Relaxed structures: Mg4CdS5

In Mg4CdS5, every Mg atom was replaced by Be or Hg. Each began in the structure of Mg4CdS5, and the atoms and the lattice relaxed within its symmetry.

Mg4CdS5 (I-4m2), relaxed in r2SCAN (VASP):
{"group": "I-4m2", "cell": {"a": 4.034, "c": 28.424}, "sites": [["Cd", "2a", 0, 0, 0], ["Mg", "4e", 0, 0, 0.201], ["Mg", "4e", 0, 0, 0.3971], ["S", "2c", 0, 0.5, 0.25], ["S", "4f", 0, 0.5, 0.0543], ["S", "4f", 0, 0.5, 0.6519]]}

Mg4CdS5 (I-4m2), relaxed in LDA (Quantum ESPRESSO):
{"group": "I-4m2", "cell": {"a": 3.987, "c": 27.961}, "sites": [["Cd", "2a", 0, 0, 0], ["Mg", "4e", 0, 0, 0.2007], ["Mg", "4e", 0, 0, 0.3979], ["S", "2c", 0, 0.5, 0.25], ["S", "4f", 0, 0.5, 0.0533], ["S", "4f", 0, 0.5, 0.6514]]}

Be4CdS5 (I-4m2), relaxed in LDA (Quantum ESPRESSO):
{"group": "I-4m2", "cell": {"a": 3.479, "c": 25.589}, "sites": [["Be", "4e", 0, 0, 0.2042], ["Be", "4e", 0, 0, 0.3877], ["Cd", "2a", 0, 0, 0], ["S", "2c", 0, 0.5, 0.25], ["S", "4f", 0, 0.5, 0.0679], ["S", "4f", 0, 0.5, 0.6584]]}

Hg4CdS5 (I-4m2), relaxed in LDA (Quantum ESPRESSO):
{"group": "I-4m2", "cell": {"a": 4.117, "c": 28.852}, "sites": [["Cd", "2a", 0, 0, 0], ["Hg", "4e", 0, 0, 0.1997], ["Hg", "4e", 0, 0, 0.4007], ["S", "2c", 0, 0.5, 0.25], ["S", "4f", 0, 0.5, 0.049], ["S", "4f", 0, 0.5, 0.6495]]}
